Relaxed surfaces of YMoN2 (Pnma)

Miller indices refer to the conventional cell with roughly a = 5.7 Å, b = 3.2 Å, c = 10.6 Å. A slab's termination, or an adsorbate's site, needn't be the most stable one. Unless it was free, the lattice is the bulk crystal's, which may come from another functional.

A (103) slab (12 Mo, 24 N and 12 Y atoms), relaxed in RPBE:
48
Lattice="3.2225 0 0 0 20.2478 0 0 0 24.8592" pbc="T T F"
N 0.806 19.561 7.689
Mo 0.806 18.017 8.547
N 2.417 16.712 8.581
N 2.417 6.342 8.717
Mo 2.417 8.285 8.777
Y 2.417 4.021 9.118
Y 2.417 0.573 9.194
N 0.806 2.272 9.171
Y 0.806 15.011 9.575
N 2.417 13.233 9.665
Y 0.806 11.549 9.836
N 0.806 9.081 9.853
Mo 0.806 6.753 10.057
N 0.806 18.975 10.331
N 0.806 4.642 10.671
Mo 2.417 17.571 10.681
N 2.417 15.556 11.297
Mo 0.806 2.632 11.405
N 2.417 1.216 11.534
N 2.417 11.312 11.611
Y 2.417 8.96 11.847
Mo 2.417 13.439 11.853
N 0.806 7.124 12.067
Y 2.417 5.289 12.419
Y 0.806 19.844 12.44
N 2.417 18.009 12.792
Mo 0.806 11.694 13.006
Y 0.806 16.173 13.013
N 0.806 13.821 13.248
N 0.806 3.669 13.325
Mo 2.417 2.253 13.454
N 0.806 9.577 13.562
N 2.417 0.243 14.188
Mo 0.806 7.562 14.178
N 2.417 6.158 14.528
Mo 2.417 18.38 14.802
Y 2.417 13.584 15.024
N 2.417 16.052 15.006
N 0.806 11.9 15.194
Y 2.417 10.122 15.284
Y 0.806 0.864 15.741
N 2.417 2.614 15.688
Y 0.806 4.312 15.665
Mo 0.806 16.848 16.082
N 0.806 18.791 16.143
Mo 2.417 7.116 16.313
N 0.806 8.421 16.278
N 2.417 5.572 17.17

A (103) slab with O added as an adsorbate (24 Mo, 48 N, 1 O and 24 Y atoms), relaxed in RPBE with the first 64 atoms held:
97
Lattice="6.445 0 0 0 20.2478 0 0 0 24.8592" pbc="T T F"
N 0.806 19.561 6.439
N 4.028 19.561 6.439
N 2.417 16.712 7.331
N 5.639 16.712 7.331
Mo 0.806 18.017 7.297
Mo 4.028 18.017 7.297
N 2.417 6.342 7.467
N 5.639 6.342 7.467
Mo 2.417 8.285 7.527
Mo 5.639 8.285 7.527
Y 2.417 0.573 7.944
Y 5.639 0.573 7.944
N 0.806 2.272 7.921
N 4.028 2.272 7.921
Y 2.417 4.021 7.868
Y 5.639 4.021 7.868
Y 0.806 15.011 8.325
Y 4.028 15.011 8.325
N 2.417 13.233 8.415
N 5.639 13.233 8.415
N 0.806 9.081 8.603
N 4.028 9.081 8.603
Y 0.806 11.549 8.586
Y 4.028 11.549 8.586
Mo 0.806 6.753 8.807
Mo 4.028 6.753 8.807
N 0.806 18.975 9.081
N 4.028 18.975 9.081
N 0.806 4.642 9.421
N 4.028 4.642 9.421
Mo 2.417 17.571 9.431
Mo 5.639 17.571 9.431
N 2.417 15.556 10.047
N 5.639 15.556 10.047
Mo 0.806 2.632 10.155
Mo 4.028 2.632 10.155
N 2.417 1.216 10.284
N 5.639 1.216 10.284
N 2.417 11.312 10.361
N 5.639 11.312 10.361
Y 2.417 8.96 10.597
Y 5.639 8.96 10.597
Mo 2.417 13.439 10.603
Mo 5.639 13.439 10.603
N 0.806 7.124 10.817
N 4.028 7.124 10.817
Y 2.417 5.289 11.169
Y 5.639 5.289 11.169
Y 0.806 19.844 11.19
Y 4.028 19.844 11.19
N 2.417 18.009 11.542
N 5.639 18.009 11.542
Mo 0.806 11.694 11.756
Mo 4.028 11.694 11.756
Y 0.806 16.173 11.763
Y 4.028 16.173 11.763
N 0.806 13.821 11.998
N 4.028 13.821 11.998
N 0.806 3.669 12.075
N 4.028 3.669 12.075
Mo 2.417 2.253 12.204
Mo 5.639 2.253 12.204
N 0.806 9.577 12.312
N 4.028 9.577 12.312
N 2.41 0.245 12.941
N 5.646 0.245 12.941
Mo 0.806 7.566 12.923
Mo 4.028 7.564 12.925
N 2.415 6.161 13.276
N 5.641 6.161 13.276
N 2.478 16.116 13.631
N 5.578 16.116 13.63
Mo 2.388 18.348 13.558
Mo 5.668 18.348 13.558
N 0.806 11.848 13.883
Y 2.352 13.63 13.892
Y 5.705 13.63 13.892
Y 2.421 10.128 14.025
Y 5.635 10.128 14.025
N 4.028 11.887 13.955
N 2.418 2.6 14.431
N 5.638 2.6 14.431
Y 0.806 4.289 14.415
Y 4.028 4.296 14.412
Y 0.806 0.815 14.498
Y 4.028 0.843 14.494
Mo 0.806 16.626 14.749
Mo 4.028 16.831 14.774
N 0.806 18.71 14.884
N 4.028 18.775 14.904
N 0.806 8.386 15.036
N 4.028 8.383 15.037
Mo 2.416 7.106 15.069
Mo 5.64 7.106 15.069
O 0.806 14.628 15.265
N 2.417 5.557 15.916
N 5.639 5.557 15.916

A (103) slab with O added as an adsorbate (24 Mo, 48 N, 1 O and 24 Y atoms), relaxed in RPBE with the first 64 atoms held:
97
Lattice="6.445 0 0 0 20.2478 0 0 0 24.8592" pbc="T T F"
N 0.806 19.561 6.439
N 4.028 19.561 6.439
N 2.417 16.712 7.331
N 5.639 16.712 7.331
Mo 0.806 18.017 7.297
Mo 4.028 18.017 7.297
N 2.417 6.342 7.467
N 5.639 6.342 7.467
Mo 2.417 8.285 7.527
Mo 5.639 8.285 7.527
Y 2.417 0.573 7.944
Y 5.639 0.573 7.944
N 0.806 2.272 7.921
N 4.028 2.272 7.921
Y 2.417 4.021 7.868
Y 5.639 4.021 7.868
Y 0.806 15.011 8.325
Y 4.028 15.011 8.325
N 2.417 13.233 8.415
N 5.639 13.233 8.415
N 0.806 9.081 8.603
N 4.028 9.081 8.603
Y 0.806 11.549 8.586
Y 4.028 11.549 8.586
Mo 0.806 6.753 8.807
Mo 4.028 6.753 8.807
N 0.806 18.975 9.081
N 4.028 18.975 9.081
N 0.806 4.642 9.421
N 4.028 4.642 9.421
Mo 2.417 17.571 9.431
Mo 5.639 17.571 9.431
N 2.417 15.556 10.047
N 5.639 15.556 10.047
Mo 0.806 2.632 10.155
Mo 4.028 2.632 10.155
N 2.417 1.216 10.284
N 5.639 1.216 10.284
N 2.417 11.312 10.361
N 5.639 11.312 10.361
Y 2.417 8.96 10.597
Y 5.639 8.96 10.597
Mo 2.417 13.439 10.603
Mo 5.639 13.439 10.603
N 0.806 7.124 10.817
N 4.028 7.124 10.817
Y 2.417 5.289 11.169
Y 5.639 5.289 11.169
Y 0.806 19.844 11.19
Y 4.028 19.844 11.19
N 2.417 18.009 11.542
N 5.639 18.009 11.542
Mo 0.806 11.694 11.756
Mo 4.028 11.694 11.756
Y 0.806 16.173 11.763
Y 4.028 16.173 11.763
N 0.806 13.821 11.998
N 4.028 13.821 11.998
N 0.806 3.669 12.075
N 4.028 3.669 12.075
Mo 2.417 2.253 12.204
Mo 5.639 2.253 12.204
N 0.806 9.577 12.312
N 4.028 9.577 12.312
N 2.42 0.244 12.947
N 5.636 0.244 12.947
Mo 0.806 7.56 12.932
Mo 4.028 7.56 12.932
N 2.417 6.154 13.278
N 5.64 6.154 13.278
Mo 2.435 18.392 13.535
Mo 5.621 18.391 13.535
Y 2.424 13.584 13.776
Y 5.632 13.584 13.776
N 2.394 16.058 13.751
N 5.66 16.058 13.751
N 0.806 11.905 13.949
N 4.028 11.899 13.939
Y 2.417 10.122 14.035
Y 5.64 10.122 14.035
N 2.418 2.608 14.437
N 5.638 2.608 14.437
Y 0.806 4.319 14.415
Y 4.028 4.319 14.413
Y 0.805 0.869 14.49
Y 4.028 0.864 14.503
Mo 4.027 16.804 14.766
N 0.806 18.757 14.766
N 4.028 18.756 14.904
N 0.806 8.423 15.029
N 4.028 8.423 15.028
Mo 0.804 16.738 14.956
Mo 2.417 7.117 15.063
Mo 5.639 7.117 15.063
N 2.417 5.568 15.914
N 5.64 5.568 15.914
O 0.799 15.936 16.502

A (103) slab with CO added as an adsorbate (1 C, 24 Mo, 48 N, 1 O and 24 Y atoms), relaxed in RPBE with the first 64 atoms held:
98
Lattice="6.445 0 0 0 20.2478 0 0 0 24.8592" pbc="T T F"
N 0.806 19.561 6.439
N 4.028 19.561 6.439
N 2.417 16.712 7.331
N 5.639 16.712 7.331
Mo 0.806 18.017 7.297
Mo 4.028 18.017 7.297
N 2.417 6.342 7.467
N 5.639 6.342 7.467
Mo 2.417 8.285 7.527
Mo 5.639 8.285 7.527
Y 2.417 0.573 7.944
Y 5.639 0.573 7.944
N 0.806 2.272 7.921
N 4.028 2.272 7.921
Y 2.417 4.021 7.868
Y 5.639 4.021 7.868
Y 0.806 15.011 8.325
Y 4.028 15.011 8.325
N 2.417 13.233 8.415
N 5.639 13.233 8.415
N 0.806 9.081 8.603
N 4.028 9.081 8.603
Y 0.806 11.549 8.586
Y 4.028 11.549 8.586
Mo 0.806 6.753 8.807
Mo 4.028 6.753 8.807
N 0.806 18.975 9.081
N 4.028 18.975 9.081
N 0.806 4.642 9.421
N 4.028 4.642 9.421
Mo 2.417 17.571 9.431
Mo 5.639 17.571 9.431
N 2.417 15.556 10.047
N 5.639 15.556 10.047
Mo 0.806 2.632 10.155
Mo 4.028 2.632 10.155
N 2.417 1.216 10.284
N 5.639 1.216 10.284
N 2.417 11.312 10.361
N 5.639 11.312 10.361
Y 2.417 8.96 10.597
Y 5.639 8.96 10.597
Mo 2.417 13.439 10.603
Mo 5.639 13.439 10.603
N 0.806 7.124 10.817
N 4.028 7.124 10.817
Y 2.417 5.289 11.169
Y 5.639 5.289 11.169
Y 0.806 19.844 11.19
Y 4.028 19.844 11.19
N 2.417 18.009 11.542
N 5.639 18.009 11.542
Mo 0.806 11.694 11.756
Mo 4.028 11.694 11.756
Y 0.806 16.173 11.763
Y 4.028 16.173 11.763
N 0.806 13.821 11.998
N 4.028 13.821 11.998
N 0.806 3.669 12.075
N 4.028 3.669 12.075
Mo 2.417 2.253 12.204
Mo 5.639 2.253 12.204
N 0.806 9.577 12.312
N 4.028 9.577 12.312
N 2.418 0.231 12.942
N 5.647 0.233 12.942
Mo 0.806 7.562 12.928
Mo 4.027 7.563 12.928
N 2.417 6.16 13.275
N 5.639 6.16 13.276
N 2.404 16.103 13.535
Mo 2.421 18.344 13.533
Mo 5.663 18.328 13.583
Y 2.412 13.61 13.847
Y 5.63 13.621 13.774
N 5.635 16.054 13.775
N 0.8 11.898 13.932
N 4.026 11.905 13.941
Y 2.415 10.127 14.032
Y 5.638 10.131 14.033
N 2.414 2.594 14.431
N 5.641 2.599 14.439
Y 0.805 4.292 14.417
Y 4.028 4.294 14.417
Y 0.807 0.826 14.487
Y 4.033 0.832 14.482
N 4.035 18.726 14.825
Mo 3.889 16.651 14.874
Mo 0.935 16.75 14.855
N 0.831 18.716 14.911
N 0.805 8.409 15.029
N 4.027 8.409 15.03
Mo 2.416 7.11 15.064
Mo 5.639 7.111 15.063
N 2.417 5.563 15.916
N 5.639 5.565 15.917
O 1.611 14.802 15.976
C 2.671 15.559 15.96

A (103) slab with CO added as an adsorbate (1 C, 24 Mo, 48 N, 1 O and 24 Y atoms), relaxed in RPBE with the first 64 atoms held:
98
Lattice="6.445 0 0 0 20.2478 0 0 0 24.8592" pbc="T T F"
N 0.806 19.561 6.439
N 4.028 19.561 6.439
N 2.417 16.712 7.331
N 5.639 16.712 7.331
Mo 0.806 18.017 7.297
Mo 4.028 18.017 7.297
N 2.417 6.342 7.467
N 5.639 6.342 7.467
Mo 2.417 8.285 7.527
Mo 5.639 8.285 7.527
Y 2.417 0.573 7.944
Y 5.639 0.573 7.944
N 0.806 2.272 7.921
N 4.028 2.272 7.921
Y 2.417 4.021 7.868
Y 5.639 4.021 7.868
Y 0.806 15.011 8.325
Y 4.028 15.011 8.325
N 2.417 13.233 8.415
N 5.639 13.233 8.415
N 0.806 9.081 8.603
N 4.028 9.081 8.603
Y 0.806 11.549 8.586
Y 4.028 11.549 8.586
Mo 0.806 6.753 8.807
Mo 4.028 6.753 8.807
N 0.806 18.975 9.081
N 4.028 18.975 9.081
N 0.806 4.642 9.421
N 4.028 4.642 9.421
Mo 2.417 17.571 9.431
Mo 5.639 17.571 9.431
N 2.417 15.556 10.047
N 5.639 15.556 10.047
Mo 0.806 2.632 10.155
Mo 4.028 2.632 10.155
N 2.417 1.216 10.284
N 5.639 1.216 10.284
N 2.417 11.312 10.361
N 5.639 11.312 10.361
Y 2.417 8.96 10.597
Y 5.639 8.96 10.597
Mo 2.417 13.439 10.603
Mo 5.639 13.439 10.603
N 0.806 7.124 10.817
N 4.028 7.124 10.817
Y 2.417 5.289 11.169
Y 5.639 5.289 11.169
Y 0.806 19.844 11.19
Y 4.028 19.844 11.19
N 2.417 18.009 11.542
N 5.639 18.009 11.542
Mo 0.806 11.694 11.756
Mo 4.028 11.694 11.756
Y 0.806 16.173 11.763
Y 4.028 16.173 11.763
N 0.806 13.821 11.998
N 4.028 13.821 11.998
N 0.806 3.669 12.075
N 4.028 3.669 12.075
Mo 2.417 2.253 12.204
Mo 5.639 2.253 12.204
N 0.806 9.577 12.312
N 4.028 9.577 12.312
Mo 0.806 7.563 12.929
Mo 4.028 7.563 12.929
N 2.415 0.23 12.952
N 5.641 0.23 12.952
N 2.416 6.159 13.276
N 5.64 6.159 13.276
N 2.447 16.105 13.643
N 5.609 16.105 13.643
Mo 2.433 18.346 13.56
Mo 5.624 18.346 13.56
Y 2.4 13.63 13.818
Y 5.656 13.63 13.818
N 0.806 11.895 13.902
N 4.028 11.903 13.937
Y 2.418 10.135 14.032
Y 5.638 10.135 14.032
N 2.416 2.596 14.44
N 5.641 2.596 14.44
Y 0.806 4.301 14.418
Y 4.028 4.301 14.415
Y 0.806 0.837 14.482
Y 4.028 0.841 14.491
Mo 4.028 16.786 14.809
N 0.806 18.644 14.775
Mo 0.806 16.564 14.867
N 4.028 18.738 14.921
N 0.806 8.405 15.03
N 4.028 8.404 15.031
Mo 2.417 7.114 15.066
Mo 5.639 7.114 15.066
N 2.417 5.562 15.911
N 5.64 5.562 15.911
C 0.806 14.923 16.014
O 0.806 14.006 16.796

A (103) slab with N added as an adsorbate (24 Mo, 49 N and 24 Y atoms), relaxed in RPBE with the first 64 atoms held:
97
Lattice="6.445 0 0 0 20.2478 0 0 0 24.8592" pbc="T T F"
N 0.806 19.561 6.439
N 4.028 19.561 6.439
N 2.417 16.712 7.331
N 5.639 16.712 7.331
Mo 0.806 18.017 7.297
Mo 4.028 18.017 7.297
N 2.417 6.342 7.467
N 5.639 6.342 7.467
Mo 2.417 8.285 7.527
Mo 5.639 8.285 7.527
Y 2.417 0.573 7.944
Y 5.639 0.573 7.944
N 0.806 2.272 7.921
N 4.028 2.272 7.921
Y 2.417 4.021 7.868
Y 5.639 4.021 7.868
Y 0.806 15.011 8.325
Y 4.028 15.011 8.325
N 2.417 13.233 8.415
N 5.639 13.233 8.415
N 0.806 9.081 8.603
N 4.028 9.081 8.603
Y 0.806 11.549 8.586
Y 4.028 11.549 8.586
Mo 0.806 6.753 8.807
Mo 4.028 6.753 8.807
N 0.806 18.975 9.081
N 4.028 18.975 9.081
N 0.806 4.642 9.421
N 4.028 4.642 9.421
Mo 2.417 17.571 9.431
Mo 5.639 17.571 9.431
N 2.417 15.556 10.047
N 5.639 15.556 10.047
Mo 0.806 2.632 10.155
Mo 4.028 2.632 10.155
N 2.417 1.216 10.284
N 5.639 1.216 10.284
N 2.417 11.312 10.361
N 5.639 11.312 10.361
Y 2.417 8.96 10.597
Y 5.639 8.96 10.597
Mo 2.417 13.439 10.603
Mo 5.639 13.439 10.603
N 0.806 7.124 10.817
N 4.028 7.124 10.817
Y 2.417 5.289 11.169
Y 5.639 5.289 11.169
Y 0.806 19.844 11.19
Y 4.028 19.844 11.19
N 2.417 18.009 11.542
N 5.639 18.009 11.542
Mo 0.806 11.694 11.756
Mo 4.028 11.694 11.756
Y 0.806 16.173 11.763
Y 4.028 16.173 11.763
N 0.806 13.821 11.998
N 4.028 13.821 11.998
N 0.806 3.669 12.075
N 4.028 3.669 12.075
Mo 2.417 2.253 12.204
Mo 5.639 2.253 12.204
N 0.806 9.577 12.312
N 4.028 9.577 12.312
Mo 0.806 7.558 12.929
Mo 4.028 7.559 12.928
N 2.42 0.237 12.956
N 5.636 0.237 12.956
N 2.418 6.152 13.278
N 5.638 6.152 13.278
Mo 2.418 18.394 13.54
Mo 5.638 18.394 13.54
N 2.393 16.113 13.625
N 5.663 16.113 13.625
N 4.028 11.854 13.887
Y 2.461 13.6 13.875
Y 5.595 13.6 13.875
Y 2.414 10.12 14.025
Y 5.643 10.12 14.025
N 0.806 11.888 13.953
N 2.418 2.602 14.445
N 5.638 2.602 14.445
Y 0.806 4.314 14.412
Y 4.028 4.314 14.414
Y 0.806 0.864 14.495
Y 4.028 0.862 14.488
Mo 0.806 16.816 14.734
N 4.028 18.63 14.712
Mo 4.028 16.315 14.838
N 0.806 18.761 14.888
N 0.806 8.397 15.034
N 4.028 8.399 15.033
Mo 2.417 7.112 15.066
Mo 5.639 7.112 15.066
N 4.028 14.665 15.502
N 2.417 5.56 15.914
N 5.639 5.56 15.914

A (103) slab with N added as an adsorbate (24 Mo, 49 N and 24 Y atoms), relaxed in RPBE with the first 64 atoms held:
97
Lattice="6.445 0 0 0 20.2478 0 0 0 24.8592" pbc="T T F"
N 0.806 19.561 6.439
N 4.028 19.561 6.439
N 2.417 16.712 7.331
N 5.639 16.712 7.331
Mo 0.806 18.017 7.297
Mo 4.028 18.017 7.297
N 2.417 6.342 7.467
N 5.639 6.342 7.467
Mo 2.417 8.285 7.527
Mo 5.639 8.285 7.527
Y 2.417 0.573 7.944
Y 5.639 0.573 7.944
N 0.806 2.272 7.921
N 4.028 2.272 7.921
Y 2.417 4.021 7.868
Y 5.639 4.021 7.868
Y 0.806 15.011 8.325
Y 4.028 15.011 8.325
N 2.417 13.233 8.415
N 5.639 13.233 8.415
N 0.806 9.081 8.603
N 4.028 9.081 8.603
Y 0.806 11.549 8.586
Y 4.028 11.549 8.586
Mo 0.806 6.753 8.807
Mo 4.028 6.753 8.807
N 0.806 18.975 9.081
N 4.028 18.975 9.081
N 0.806 4.642 9.421
N 4.028 4.642 9.421
Mo 2.417 17.571 9.431
Mo 5.639 17.571 9.431
N 2.417 15.556 10.047
N 5.639 15.556 10.047
Mo 0.806 2.632 10.155
Mo 4.028 2.632 10.155
N 2.417 1.216 10.284
N 5.639 1.216 10.284
N 2.417 11.312 10.361
N 5.639 11.312 10.361
Y 2.417 8.96 10.597
Y 5.639 8.96 10.597
Mo 2.417 13.439 10.603
Mo 5.639 13.439 10.603
N 0.806 7.124 10.817
N 4.028 7.124 10.817
Y 2.417 5.289 11.169
Y 5.639 5.289 11.169
Y 0.806 19.844 11.19
Y 4.028 19.844 11.19
N 2.417 18.009 11.542
N 5.639 18.009 11.542
Mo 0.806 11.694 11.756
Mo 4.028 11.694 11.756
Y 0.806 16.173 11.763
Y 4.028 16.173 11.763
N 0.806 13.821 11.998
N 4.028 13.821 11.998
N 0.806 3.669 12.075
N 4.028 3.669 12.075
Mo 2.417 2.253 12.204
Mo 5.639 2.253 12.204
N 0.806 9.577 12.312
N 4.028 9.577 12.312
N 2.417 0.218 12.948
N 5.639 0.235 12.947
Mo 0.805 7.562 12.932
Mo 4.028 7.562 12.932
N 2.417 6.157 13.276
N 5.639 6.157 13.277
Mo 2.417 18.353 13.508
N 2.416 16.061 13.607
Mo 5.639 18.331 13.582
Y 2.417 13.57 13.774
Y 5.639 13.642 13.757
N 5.64 16.082 13.867
Y 2.417 10.122 14.036
Y 5.639 10.134 14.038
N 0.805 11.912 13.951
N 4.028 11.912 13.95
N 2.417 2.595 14.43
N 5.639 2.6 14.439
Y 0.806 4.304 14.416
Y 4.028 4.304 14.416
Y 0.803 0.843 14.491
Y 4.03 0.843 14.491
N 0.804 18.739 14.86
N 4.031 18.738 14.858
N 0.806 8.423 15.029
N 4.028 8.423 15.029
Mo 1.029 16.758 14.954
Mo 3.801 16.755 14.957
Mo 2.417 7.113 15.061
Mo 5.639 7.116 15.062
N 2.417 5.564 15.914
N 5.639 5.567 15.913
N 2.418 16.324 16.248

A (103) slab (24 Mo, 48 N and 24 Y atoms), relaxed in RPBE with the first 64 atoms held:
96
Lattice="6.445 0 0 0 20.2478 0 0 0 24.8592" pbc="T T F"
N 0.806 19.561 6.439
N 4.028 19.561 6.439
N 2.417 16.712 7.331
N 5.639 16.712 7.331
Mo 0.806 18.017 7.297
Mo 4.028 18.017 7.297
N 2.417 6.342 7.467
N 5.639 6.342 7.467
Mo 2.417 8.285 7.527
Mo 5.639 8.285 7.527
Y 2.417 0.573 7.944
Y 5.639 0.573 7.944
N 0.806 2.272 7.921
N 4.028 2.272 7.921
Y 2.417 4.021 7.868
Y 5.639 4.021 7.868
Y 0.806 15.011 8.325
Y 4.028 15.011 8.325
N 2.417 13.233 8.415
N 5.639 13.233 8.415
N 0.806 9.081 8.603
N 4.028 9.081 8.603
Y 0.806 11.549 8.586
Y 4.028 11.549 8.586
Mo 0.806 6.753 8.807
Mo 4.028 6.753 8.807
N 0.806 18.975 9.081
N 4.028 18.975 9.081
N 0.806 4.642 9.421
N 4.028 4.642 9.421
Mo 2.417 17.571 9.431
Mo 5.639 17.571 9.431
N 2.417 15.556 10.047
N 5.639 15.556 10.047
Mo 0.806 2.632 10.155
Mo 4.028 2.632 10.155
N 2.417 1.216 10.284
N 5.639 1.216 10.284
N 2.417 11.312 10.361
N 5.639 11.312 10.361
Y 2.417 8.96 10.597
Y 5.639 8.96 10.597
Mo 2.417 13.439 10.603
Mo 5.639 13.439 10.603
N 0.806 7.124 10.817
N 4.028 7.124 10.817
Y 2.417 5.289 11.169
Y 5.639 5.289 11.169
Y 0.806 19.844 11.19
Y 4.028 19.844 11.19
N 2.417 18.009 11.542
N 5.639 18.009 11.542
Mo 0.806 11.694 11.756
Mo 4.028 11.694 11.756
Y 0.806 16.173 11.763
Y 4.028 16.173 11.763
N 0.806 13.821 11.998
N 4.028 13.821 11.998
N 0.806 3.669 12.075
N 4.028 3.669 12.075
Mo 2.417 2.253 12.204
Mo 5.639 2.253 12.204
N 0.806 9.577 12.312
N 4.028 9.577 12.312
N 2.417 0.244 12.938
N 5.639 0.244 12.938
Mo 0.806 7.562 12.93
Mo 4.028 7.562 12.93
N 2.417 6.158 13.278
N 5.639 6.158 13.278
Mo 2.417 18.38 13.552
Mo 5.64 18.38 13.552
Y 2.417 13.585 13.773
Y 5.639 13.585 13.773
N 2.416 16.053 13.756
N 5.64 16.053 13.756
N 0.806 11.901 13.943
N 4.028 11.901 13.943
Y 2.417 10.122 14.033
Y 5.639 10.122 14.033
N 2.417 2.613 14.437
N 5.639 2.613 14.437
Y 0.806 4.313 14.414
Y 4.028 4.313 14.414
Y 0.806 0.864 14.491
Y 4.028 0.864 14.491
Mo 0.806 16.849 14.834
Mo 4.028 16.849 14.833
N 0.806 18.791 14.894
N 4.028 18.791 14.894
N 0.806 8.419 15.029
N 4.028 8.419 15.029
Mo 2.417 7.116 15.064
Mo 5.639 7.116 15.064
N 2.417 5.57 15.919
N 5.639 5.57 15.919

A (103) slab with N2 beyond the crystal's formula (16 Mo, 34 N and 16 Y atoms), relaxed in r2SCAN:
66
Lattice="3.1895 0 0 0 20.1035 0 0 0 27.7751" pbc="T T F"
N 0.797 19.482 7.681
N 2.392 10.259 8.211
N 2.392 16.686 8.502
Mo 0.797 17.921 8.47
N 2.392 6.476 8.916
Mo 2.392 8.65 8.953
Y 2.392 4.029 9.111
Y 2.392 0.577 9.193
N 0.797 2.292 9.187
Y 0.797 14.889 9.497
Y 0.797 11.364 9.611
N 2.392 13.184 9.662
Mo 0.797 6.718 10.103
N 0.797 8.938 10.197
N 0.797 18.908 10.272
N 0.797 4.62 10.62
Mo 2.392 17.487 10.587
N 2.392 15.484 11.162
Mo 0.797 2.612 11.386
N 2.392 1.221 11.508
N 2.392 11.225 11.614
Mo 2.392 13.324 11.761
Y 2.392 8.898 11.989
N 0.797 7.012 12.128
Y 2.392 5.262 12.389
Y 0.797 19.695 12.441
N 2.392 17.932 12.677
Y 0.797 16.084 12.839
Mo 0.797 11.671 12.986
N 0.797 13.776 13.108
N 0.797 3.658 13.218
Mo 2.392 2.224 13.418
N 0.797 9.47 13.641
N 2.392 0.243 14.134
Mo 0.797 7.489 14.357
N 2.392 6.055 14.557
N 2.392 16.04 14.667
Mo 2.392 18.145 14.789
Y 2.392 13.733 14.936
N 0.797 11.885 15.098
Y 2.392 10.122 15.334
Y 0.797 4.451 15.386
N 2.392 2.701 15.647
Y 0.797 0.815 15.786
Mo 0.797 16.492 16.014
N 0.797 18.592 16.161
N 0.797 8.492 16.267
Mo 2.392 7.101 16.389
N 0.797 14.332 16.614
N 2.392 5.093 17.155
Mo 0.797 12.33 17.188
N 2.392 10.909 17.503
N 2.392 0.775 17.578
Mo 2.392 2.994 17.672
N 0.797 16.633 18.113
Y 2.392 18.453 18.164
Y 2.392 14.927 18.278
N 2.392 7.42 18.588
Y 0.797 9.136 18.582
Y 0.797 5.684 18.664
Mo 0.797 1.063 18.822
N 0.797 3.237 18.859
Mo 2.392 11.896 19.305
N 0.797 13.131 19.273
N 0.797 19.557 19.564
N 2.392 10.334 20.094

A (103) slab with N4Y2 beyond the crystal's formula (14 Mo, 32 N and 16 Y atoms), relaxed in r2SCAN:
62
Lattice="3.1895 0 0 0 20.1035 0 0 0 27.7751" pbc="T T F"
N 0.797 19.459 7.678
N 2.392 16.544 8.494
Mo 0.797 17.899 8.49
Y 2.392 0.533 9.193
N 0.797 2.255 9.247
Y 2.392 3.998 9.223
N 2.392 6.545 9.192
Y 0.797 14.876 9.424
N 2.392 13.057 9.582
Y 0.797 11.418 9.875
N 0.797 8.972 9.961
Mo 0.797 7.169 10.053
N 0.797 18.883 10.269
Mo 2.392 17.448 10.536
N 0.797 4.536 10.721
N 2.392 15.433 11.128
Mo 0.797 2.543 11.446
N 2.392 1.158 11.571
N 2.392 11.246 11.624
Mo 2.392 13.361 11.77
N 0.797 7.092 12.006
Y 2.392 8.996 12.025
Y 2.392 5.249 12.319
Y 0.797 19.653 12.426
N 2.392 17.891 12.702
Y 0.797 16.074 12.811
Mo 0.797 11.704 13.029
N 0.797 13.803 13.109
N 0.797 3.612 13.279
Mo 2.392 2.185 13.453
N 0.797 9.522 13.579
N 2.392 0.19 14.196
Mo 0.797 7.528 14.322
N 2.392 6.101 14.496
N 2.392 16.013 14.666
Mo 2.392 18.112 14.746
Y 2.392 13.742 14.964
N 0.797 11.926 15.073
Y 2.392 10.163 15.349
Y 0.797 4.464 15.456
Y 0.797 0.717 15.75
N 2.392 2.621 15.769
Mo 0.797 16.455 16.005
N 0.797 8.555 16.204
N 0.797 18.57 16.151
Mo 2.392 7.17 16.329
N 0.797 14.383 16.647
N 2.392 5.177 17.054
Mo 0.797 12.368 17.239
N 2.392 10.933 17.506
Mo 2.392 2.544 17.722
N 2.392 0.74 17.814
Y 2.392 18.399 17.9
N 0.797 16.759 18.193
Y 2.392 14.94 18.351
N 2.392 7.458 18.528
N 0.797 3.168 18.583
Y 0.797 5.715 18.552
Y 0.797 9.18 18.582
Mo 2.392 11.917 19.285
N 0.797 13.272 19.281
N 2.392 10.357 20.097

A (103) slab with Mo2N4 beyond the crystal's formula (18 Mo, 36 N and 16 Y atoms), relaxed in r2SCAN:
70
Lattice="3.1895 0 0 0 20.1035 0 0 0 28.5865" pbc="T T F"
N 0.797 3.175 7.33
Mo 2.392 2.598 8.127
N 0.797 9.8 8.05
N 2.392 0.818 8.618
N 2.392 6.877 8.886
Mo 0.797 8.238 8.854
N 2.392 16.869 9.158
Mo 2.392 18.889 9.323
Y 2.392 11.011 9.52
N 0.797 12.74 9.546
Y 2.392 14.497 9.464
Y 0.797 5.242 9.776
N 2.392 3.36 9.909
Y 0.797 1.436 10.415
Mo 0.797 17.211 10.462
N 0.797 9.199 10.634
N 0.797 19.305 10.594
Mo 2.392 7.785 10.919
N 0.797 15.067 11.008
N 2.392 5.71 11.496
Mo 0.797 13.041 11.732
N 2.392 11.632 11.848
N 2.392 1.482 12.132
Mo 2.392 3.613 12.184
Y 2.392 19.221 12.491
N 0.797 17.424 12.577
Y 0.797 10.004 12.766
Y 2.392 15.69 12.771
N 2.392 8.196 13.05
Y 0.797 6.357 13.181
Mo 0.797 1.953 13.506
N 0.797 4.064 13.521
N 0.797 14.058 13.597
Mo 2.392 12.635 13.748
N 0.797 19.848 14.113
N 2.392 10.646 14.474
Mo 0.797 17.859 14.839
N 2.392 16.436 14.989
N 2.392 6.326 15.066
Mo 2.392 8.438 15.08
Y 2.392 4.034 15.406
N 0.797 2.195 15.536
Y 2.392 0.387 15.82
Y 0.797 14.804 15.816
N 2.392 13.07 16.01
Y 0.797 11.274 16.095
Mo 0.797 6.778 16.402
N 0.797 8.909 16.454
N 0.797 18.862 16.739
Mo 2.392 17.453 16.855
N 0.797 4.681 17.091
N 2.392 15.427 17.578
Mo 0.797 2.606 17.668
N 2.392 1.191 17.953
N 2.392 11.189 17.992
Mo 2.392 13.283 18.125
Y 2.392 8.955 18.171
N 0.797 7.031 18.677
Y 2.392 5.149 18.811
N 2.392 17.754 19.041
Y 0.797 15.997 19.122
Y 0.797 19.484 19.066
Mo 0.797 11.605 19.263
N 0.797 13.625 19.429
Mo 2.392 2.153 19.732
N 0.797 3.514 19.7
N 0.797 9.572 19.969
N 2.392 0.591 20.536
Mo 0.797 7.793 20.459
N 2.392 7.215 21.256
